Relaxed structures: ZrSeS on SnSe2

In the stack, the two sheets are strained by up to about 3% to share a cell.

The stack (S7Se21Sn7Zr7), relaxed in r2SCAN+rVV10:
42
Lattice="9.995 0 0 4.9975 8.656 0 0 0 23.5372" pbc="T T F"
Se 4.284 0.824 6.987
Se 10.708 2.062 6.986
Se 7.14 3.299 6.987
Se 3.568 4.533 6.987
Se 9.996 5.771 6.985
Se 6.426 7.007 6.986
Se 12.851 8.243 6.987
Sn 0 0.001 8.578
Sn 6.425 1.237 8.581
Sn 2.856 2.474 8.579
Sn 9.283 3.711 8.579
Sn 5.71 4.945 8.579
Sn 12.134 6.183 8.578
Sn 8.568 7.417 8.578
Se 2.139 0.418 10.166
Se 8.562 1.646 10.172
Se 4.999 2.886 10.179
Se 11.421 4.122 10.176
Se 7.858 5.362 10.173
Se 4.287 6.59 10.166
Se 10.709 7.831 10.176
S 6.021 0.997 13.545
S 3.167 3.465 13.546
S 6.731 4.704 13.55
S 10.304 5.94 13.545
S 9.595 2.232 13.551
S 13.873 7.181 13.558
S 7.451 8.41 13.558
Zr 0.309 0.169 14.918
Zr 3.88 1.407 14.916
Zr 7.448 2.643 14.915
Zr 11.019 3.879 14.916
Zr 4.595 5.115 14.916
Zr 8.164 6.354 14.918
Zr 11.733 7.588 14.917
Se 8.163 0.583 16.519
Se 1.738 1.82 16.519
Se 5.307 3.055 16.519
Se 8.877 4.292 16.519
Se 12.446 5.528 16.518
Se 6.021 6.765 16.519
Se 9.593 8.002 16.519
